Relaxed structures from a DFT study of a neutral Zn atom on Ga's site in clean GaAs(001)-β2(2×4)

They can include metastable forms and reference structures, such as a clean host or a free molecule. Learned potentials proposed many of the starting structures, and made any amorphous part.

A slab (As88Ga75H24Zn, net moment 1 μB), relaxed in r2SCAN+rVV10 with the first 56 atoms held:
188
Lattice="15.9741 0 0 0 15.9741 0 0 0 27.5" pbc="T T F"
H 0.833 0 6
H 3.16 0 6
H 7.154 0 6
H 8.82 0 6
H 11.147 0 6
H 15.141 0 6
H 3.16 3.994 6
H 4.827 3.994 6
H 7.154 3.994 6
H 11.147 3.994 6
H 12.814 3.994 6
H 15.141 3.994 6
H 0.833 7.987 6
H 3.16 7.987 6
H 7.154 7.987 6
H 8.82 7.987 6
H 11.147 7.987 6
H 15.141 7.987 6
H 3.16 11.981 6
H 4.827 11.981 6
H 7.154 11.981 6
H 11.147 11.981 6
H 12.814 11.981 6
H 15.141 11.981 6
As 1.997 0 6.994
As 5.99 0 6.994
As 9.984 0 6.994
As 13.977 0 6.994
As 1.997 3.994 6.994
As 5.99 3.994 6.994
As 9.984 3.994 6.994
As 13.977 3.994 6.994
As 1.997 7.987 6.994
As 5.99 7.987 6.994
As 9.984 7.987 6.994
As 13.977 7.987 6.994
As 1.997 11.981 6.994
As 5.99 11.981 6.994
As 9.984 11.981 6.994
As 13.977 11.981 6.994
Ga 1.997 1.997 8.406
Ga 5.99 1.997 8.406
Ga 9.984 1.997 8.406
Ga 13.977 1.997 8.406
Ga 1.997 5.99 8.406
Ga 5.99 5.99 8.406
Ga 9.984 5.99 8.406
Ga 13.977 5.99 8.406
Ga 1.997 9.984 8.406
Ga 5.99 9.984 8.406
Ga 9.984 9.984 8.406
Ga 13.977 9.984 8.406
Ga 1.997 13.977 8.406
Ga 5.99 13.977 8.406
Ga 9.984 13.977 8.406
Ga 13.977 13.977 8.406
As 0.022 2.015 9.813
As 4.007 1.963 9.826
As 8.013 2.024 9.827
As 11.996 1.956 9.813
As 0.02 5.974 9.811
As 4.015 6.028 9.806
As 8.004 5.967 9.807
As 12.001 6.029 9.813
As 4.007 9.944 9.827
As 11.998 9.945 9.816
As 0.022 10.002 9.814
As 8.014 10.003 9.828
As 0.019 13.959 9.808
As 4.014 14.018 9.806
As 8.003 13.951 9.806
As 11.998 14.019 9.808
Ga 0.054 3.992 11.24
Ga 4.019 4.009 11.196
Ga 12.054 3.99 11.187
Ga 0.011 7.989 11.237
Ga 8.048 7.969 11.229
Ga 0.078 11.986 11.232
Ga 4.025 11.995 11.188
Ga 8.088 11.993 11.249
Ga 12.03 11.987 11.177
Ga 0.034 15.971 11.226
Ga 8.041 15.961 11.219
Ga 8.093 4.009 11.255
Ga 4.069 7.971 11.283
Ga 12.098 7.986 11.289
Ga 4.076 15.963 11.278
Ga 12.077 15.971 11.28
As 2.048 4.038 12.632
As 6.043 3.996 12.585
As 10.09 4.036 12.637
As 14.03 4.035 12.592
As 2.058 12.011 12.633
As 6.043 11.98 12.585
As 10.081 12.009 12.637
As 14.029 12.005 12.587
As 6.071 0 12.672
As 2.039 7.946 12.652
As 10.052 7.945 12.656
As 14.058 7.949 12.706
As 6.071 7.981 12.672
As 2.046 15.947 12.65
As 10.041 15.946 12.652
As 14.055 15.958 12.697
Ga 2.071 2.024 13.989
Ga 6.051 2.033 14.041
Ga 10.026 2.022 13.992
Ga 14.033 2.068 13.993
Ga 6.051 5.953 14.044
Ga 2.073 9.993 13.988
Ga 6.05 10.014 14.038
Ga 10.026 9.991 13.992
Ga 14.034 10.013 13.989
Ga 6.052 13.942 14.036
Zn 14.033 5.937 14.092
Ga 14.037 13.931 14.09
Ga 1.985 13.96 14.124
Ga 10.116 13.959 14.127
Ga 1.962 5.972 14.158
Ga 10.136 5.969 14.162
As 12.003 2.048 15.366
As 0.094 2.058 15.362
As 4.048 2.052 15.428
As 8.05 2.06 15.432
As 4.05 5.935 15.445
As 8.051 5.927 15.448
As 0.095 10.023 15.36
As 4.049 10.032 15.427
As 8.05 10.04 15.429
As 12.005 10.009 15.366
As 4.049 13.924 15.443
As 8.053 13.916 15.446
As 12.131 5.953 15.601
As 15.945 5.952 15.599
As 12.111 13.948 15.602
As 15.964 13.944 15.6
Ga 4.035 0.006 16.737
Ga 8.064 0.005 16.731
Ga 4.033 7.987 16.742
Ga 8.062 7.987 16.736
Ga 12.282 0.129 16.822
Ga 15.791 0.132 16.811
Ga 12.271 8.077 16.821
Ga 15.795 8.085 16.809
Ga 4.1 11.973 16.949
Ga 12.19 3.897 16.97
Ga 15.877 3.899 16.972
Ga 4.099 3.991 16.958
Ga 7.999 3.992 16.968
Ga 12.198 11.848 16.965
Ga 15.875 11.852 16.969
Ga 8.001 11.973 16.959
As 1.949 0.02 18.086
As 6.05 0.003 18.067
As 10.145 0.022 18.088
As 1.951 8.01 18.093
As 6.049 7.99 18.071
As 10.139 8.012 18.096
As 14.04 0.712 18.426
As 2.065 3.979 18.399
As 10.034 3.981 18.408
As 14.038 8.693 18.413
As 2.063 11.967 18.387
As 10.038 11.968 18.394
As 14.034 3.237 18.479
As 6.047 3.983 18.503
As 14.035 11.217 18.483
As 6.047 11.969 18.493
Ga 2.648 6.133 19.434
Ga 9.442 6.135 19.438
Ga 2.645 14.118 19.427
Ga 9.451 14.119 19.429
Ga 2.67 1.856 19.469
Ga 9.423 1.858 19.473
Ga 2.67 9.846 19.469
Ga 9.421 9.846 19.473
Ga 6.047 1.774 19.739
Ga 6.046 6.2 19.724
Ga 6.045 9.765 19.738
Ga 6.048 14.181 19.713
As 4.1 6.724 21.233
As 7.989 6.725 21.237
As 4.102 14.696 21.224
As 7.992 14.696 21.226
As 4.112 1.228 21.257
As 7.981 1.228 21.259
As 4.112 9.232 21.262
As 7.977 9.233 21.265

A slab (As88Ga75H24Zn, net moment 1 μB), relaxed in r2SCAN+rVV10 with the first 56 atoms held:
188
Lattice="15.9741 0 0 0 15.9741 0 0 0 27.5" pbc="T T F"
H 0.833 0 6
H 3.16 0 6
H 7.154 0 6
H 8.82 0 6
H 11.147 0 6
H 15.141 0 6
H 3.16 3.994 6
H 4.827 3.994 6
H 7.154 3.994 6
H 11.147 3.994 6
H 12.814 3.994 6
H 15.141 3.994 6
H 0.833 7.987 6
H 3.16 7.987 6
H 7.154 7.987 6
H 8.82 7.987 6
H 11.147 7.987 6
H 15.141 7.987 6
H 3.16 11.981 6
H 4.827 11.981 6
H 7.154 11.981 6
H 11.147 11.981 6
H 12.814 11.981 6
H 15.141 11.981 6
As 1.997 0 6.994
As 5.99 0 6.994
As 9.984 0 6.994
As 13.977 0 6.994
As 1.997 3.994 6.994
As 5.99 3.994 6.994
As 9.984 3.994 6.994
As 13.977 3.994 6.994
As 1.997 7.987 6.994
As 5.99 7.987 6.994
As 9.984 7.987 6.994
As 13.977 7.987 6.994
As 1.997 11.981 6.994
As 5.99 11.981 6.994
As 9.984 11.981 6.994
As 13.977 11.981 6.994
Ga 1.997 1.997 8.406
Ga 5.99 1.997 8.406
Ga 9.984 1.997 8.406
Ga 13.977 1.997 8.406
Ga 1.997 5.99 8.406
Ga 5.99 5.99 8.406
Ga 9.984 5.99 8.406
Ga 13.977 5.99 8.406
Ga 1.997 9.984 8.406
Ga 5.99 9.984 8.406
Ga 9.984 9.984 8.406
Ga 13.977 9.984 8.406
Ga 1.997 13.977 8.406
Ga 5.99 13.977 8.406
Ga 9.984 13.977 8.406
Ga 13.977 13.977 8.406
As 0.019 2.016 9.817
As 4.007 1.958 9.825
As 8.012 2.022 9.825
As 11.999 1.956 9.818
As 0.022 5.973 9.804
As 4.015 6.032 9.806
As 8.004 5.968 9.806
As 11.996 6.033 9.805
As 4.008 9.948 9.826
As 12.001 9.944 9.823
As 0.019 10.002 9.821
As 8.013 10.008 9.827
As 0.022 13.961 9.804
As 4.015 14.014 9.805
As 8.004 13.951 9.806
As 11.998 14.015 9.808
Ga 0.08 4.003 11.231
Ga 4.026 4.01 11.186
Ga 8.089 4.01 11.248
Ga 12.031 4.002 11.174
Ga 0.012 7.975 11.238
Ga 8.048 7.974 11.226
Ga 0.054 11.991 11.244
Ga 4.021 11.995 11.193
Ga 12.053 11.989 11.192
Ga 0.035 15.968 11.226
Ga 8.042 15.96 11.219
Ga 4.071 7.976 11.282
Ga 12.099 7.977 11.292
Ga 8.093 11.993 11.254
Ga 4.078 15.959 11.277
Ga 12.078 15.966 11.28
As 2.059 4.032 12.632
As 6.043 3.995 12.584
As 10.082 4.03 12.635
As 14.029 4.008 12.584
As 2.042 7.966 12.65
As 2.052 12.008 12.631
As 6.044 11.979 12.584
As 10.088 12.004 12.638
As 14.031 11.98 12.599
As 2.048 15.941 12.649
As 6.072 7.987 12.671
As 10.05 7.965 12.653
As 14.059 7.991 12.71
As 10.042 15.94 12.65
As 6.072 15.969 12.673
As 14.057 15.959 12.696
Ga 2.081 2.016 13.984
Ga 6.052 2.03 14.036
Ga 10.022 2.014 13.986
Ga 14.037 2.045 14.015
Ga 6.052 5.957 14.037
Ga 2.072 10.003 14.017
Ga 6.051 10.017 14.042
Ga 10.025 10 14.023
Zn 14.031 10.031 14.032
Ga 6.053 13.938 14.04
Ga 1.982 5.983 14.125
Ga 10.121 5.98 14.128
Ga 14.037 5.958 14.061
Ga 14.038 13.911 14.069
Ga 1.981 13.953 14.126
Ga 10.122 13.952 14.13
As 0.095 10.045 15.35
As 0.105 2.05 15.362
As 4.052 2.047 15.428
As 11.998 2.037 15.365
As 8.051 2.056 15.43
As 4.048 5.939 15.442
As 8.055 5.931 15.444
As 4.06 10.037 15.432
As 8.04 10.044 15.436
As 12.006 10.035 15.356
As 4.048 13.921 15.444
As 8.056 13.912 15.447
As 12.12 5.973 15.594
As 15.958 5.969 15.592
As 12.119 13.941 15.597
As 15.959 13.938 15.595
Ga 4.037 0 16.737
Ga 8.066 0 16.73
Ga 4.034 7.992 16.742
Ga 8.064 7.99 16.736
Ga 12.282 0.114 16.818
Ga 15.795 0.119 16.808
Ga 12.273 8.135 16.811
Ga 15.796 8.139 16.8
Ga 4.102 3.991 16.948
Ga 12.199 3.882 16.961
Ga 15.878 3.885 16.966
Ga 8.002 3.991 16.957
Ga 12.193 11.837 16.964
Ga 15.879 11.84 16.966
Ga 4.101 11.975 16.958
Ga 8.002 11.974 16.968
As 1.95 0.01 18.085
As 6.052 0.003 18.067
As 10.148 0.01 18.087
As 1.948 7.997 18.088
As 6.05 7.988 18.071
As 10.146 7.996 18.091
As 14.042 0.713 18.418
As 2.064 3.983 18.385
As 10.041 3.984 18.392
As 14.039 8.701 18.417
As 2.064 11.97 18.395
As 10.039 11.97 18.404
As 14.037 3.238 18.477
As 6.049 3.987 18.492
As 14.036 11.228 18.49
As 6.048 11.973 18.502
Ga 2.651 6.129 19.434
Ga 9.444 6.13 19.439
Ga 2.653 14.115 19.438
Ga 9.446 14.115 19.442
Ga 2.665 1.855 19.456
Ga 9.435 1.856 19.457
Ga 2.667 9.84 19.461
Ga 9.429 9.84 19.465
Ga 6.05 1.781 19.729
Ga 6.048 6.197 19.721
Ga 6.047 9.763 19.738
Ga 6.05 14.189 19.721
As 4.112 1.25 21.247
As 7.987 1.251 21.249
As 4.103 6.715 21.234
As 7.989 6.715 21.237
As 4.105 14.718 21.231
As 7.993 14.719 21.234
As 4.109 9.223 21.254
As 7.984 9.223 21.256

A slab (As88Ga75H24Zn, net moment 1 μB), relaxed in r2SCAN+rVV10 with the first 56 atoms held:
188
Lattice="15.9741 0 0 0 15.9741 0 0 0 27.5" pbc="T T F"
H 0.833 0 6
H 3.16 0 6
H 7.154 0 6
H 8.82 0 6
H 11.147 0 6
H 15.141 0 6
H 3.16 3.994 6
H 4.827 3.994 6
H 7.154 3.994 6
H 11.147 3.994 6
H 12.814 3.994 6
H 15.141 3.994 6
H 0.833 7.987 6
H 3.16 7.987 6
H 7.154 7.987 6
H 8.82 7.987 6
H 11.147 7.987 6
H 15.141 7.987 6
H 3.16 11.981 6
H 4.827 11.981 6
H 7.154 11.981 6
H 11.147 11.981 6
H 12.814 11.981 6
H 15.141 11.981 6
As 1.997 0 6.994
As 5.99 0 6.994
As 9.984 0 6.994
As 13.977 0 6.994
As 1.997 3.994 6.994
As 5.99 3.994 6.994
As 9.984 3.994 6.994
As 13.977 3.994 6.994
As 1.997 7.987 6.994
As 5.99 7.987 6.994
As 9.984 7.987 6.994
As 13.977 7.987 6.994
As 1.997 11.981 6.994
As 5.99 11.981 6.994
As 9.984 11.981 6.994
As 13.977 11.981 6.994
Ga 1.997 1.997 8.406
Ga 5.99 1.997 8.406
Ga 9.984 1.997 8.406
Ga 13.977 1.997 8.406
Ga 1.997 5.99 8.406
Ga 5.99 5.99 8.406
Ga 9.984 5.99 8.406
Ga 13.977 5.99 8.406
Ga 1.997 9.984 8.406
Ga 5.99 9.984 8.406
Ga 9.984 9.984 8.406
Ga 13.977 9.984 8.406
Ga 1.997 13.977 8.406
Ga 5.99 13.977 8.406
Ga 9.984 13.977 8.406
Ga 13.977 13.977 8.406
As 0.018 2.018 9.819
As 4.007 1.963 9.826
As 8.009 2.019 9.821
As 12.003 1.956 9.813
As 0.02 5.973 9.809
As 4.015 6.026 9.807
As 8.004 5.97 9.808
As 12 6.03 9.811
As 4.007 9.944 9.826
As 12.004 9.945 9.815
As 0.019 9.997 9.819
As 8.01 10.004 9.821
As 0.019 13.959 9.809
As 4.014 14.017 9.805
As 8.003 13.956 9.805
As 11.999 14.019 9.808
Ga 0.069 4.002 11.245
Ga 4.033 4.009 11.199
Ga 11.998 3.991 11.186
Ga 0.028 7.978 11.238
Ga 8.065 7.979 11.232
Ga 0.078 11.985 11.236
Ga 4.029 11.994 11.188
Ga 8.085 11.991 11.244
Ga 12.023 11.986 11.175
Ga 0.035 15.97 11.229
Ga 8.043 15.963 11.221
Ga 8.106 4.001 11.254
Ga 4.082 7.97 11.284
Ga 12.042 7.987 11.291
Ga 4.078 15.962 11.278
Ga 12.069 15.971 11.281
As 2.057 4.031 12.634
As 6.051 4.002 12.585
As 14.016 4.022 12.588
As 10.077 4.055 12.644
As 2.059 12.012 12.631
As 6.043 11.977 12.584
As 10.077 12.014 12.634
As 14.025 11.997 12.586
As 2.048 15.946 12.649
As 6.072 0.001 12.672
As 10.037 7.933 12.663
As 2.047 7.951 12.652
As 6.079 7.973 12.672
As 14.042 7.96 12.695
As 10.04 15.945 12.654
As 14.052 15.962 12.694
Ga 2.077 2.019 13.995
Ga 6.058 2.038 14.039
Ga 10.018 2.039 13.964
Ga 14.024 2.053 14.023
Ga 2.08 9.999 13.99
Ga 6.056 10.006 14.035
Ga 10.017 9.979 13.962
Ga 14.024 10.023 14.021
Ga 6.054 13.941 14.034
Ga 14.014 5.94 14.125
Ga 1.985 5.972 14.14
Ga 6.069 5.952 14.067
Zn 10.126 5.974 14.145
Ga 14.032 13.929 14.09
Ga 1.987 13.961 14.125
Ga 10.111 13.96 14.123
As 0.096 2.048 15.366
As 11.988 2.05 15.37
As 4.054 2.052 15.428
As 8.055 2.067 15.429
As 4.047 5.934 15.446
As 8.07 5.918 15.434
As 0.099 10.033 15.36
As 4.053 10.031 15.426
As 8.054 10.029 15.426
As 11.988 10.007 15.367
As 4.05 13.924 15.441
As 8.051 13.914 15.445
As 12.098 5.959 15.614
As 15.965 5.957 15.604
As 15.964 13.945 15.594
As 12.105 13.95 15.596
Ga 4.036 0.005 16.736
Ga 8.063 0.01 16.723
Ga 4.035 7.986 16.742
Ga 8.047 7.959 16.719
Ga 12.283 0.127 16.82
Ga 15.787 0.122 16.817
Ga 12.294 8.083 16.831
Ga 15.789 8.114 16.823
Ga 4.104 11.973 16.947
Ga 12.218 3.895 16.975
Ga 15.872 3.872 16.985
Ga 4.104 3.992 16.959
Ga 7.982 4.015 16.955
Ga 12.193 11.852 16.962
Ga 15.877 11.862 16.972
Ga 7.999 11.964 16.951
As 1.948 0.016 18.081
As 6.051 0.007 18.064
As 10.146 0.02 18.079
As 1.947 8.002 18.088
As 6.045 7.997 18.075
As 10.141 7.999 18.075
As 14.038 0.694 18.434
As 2.063 3.979 18.395
As 10.036 3.985 18.385
As 14.041 8.719 18.433
As 2.063 11.966 18.382
As 10.037 11.964 18.387
As 14.039 3.219 18.498
As 6.043 3.981 18.509
As 14.035 11.241 18.485
As 6.048 11.969 18.491
Ga 2.641 6.13 19.44
Ga 9.446 6.131 19.428
Ga 2.644 14.115 19.425
Ga 9.451 14.117 19.422
Ga 2.663 1.853 19.466
Ga 9.428 1.865 19.455
Ga 2.659 9.843 19.465
Ga 9.427 9.833 19.454
Ga 6.041 1.776 19.739
Ga 6.039 6.201 19.721
Ga 6.037 9.767 19.74
Ga 6.048 14.184 19.707
As 7.985 1.237 21.245
As 4.093 6.725 21.236
As 7.988 6.721 21.226
As 7.98 9.229 21.249
As 4.1 14.695 21.221
As 7.994 14.704 21.217
As 4.105 1.228 21.255
As 4.098 9.234 21.26
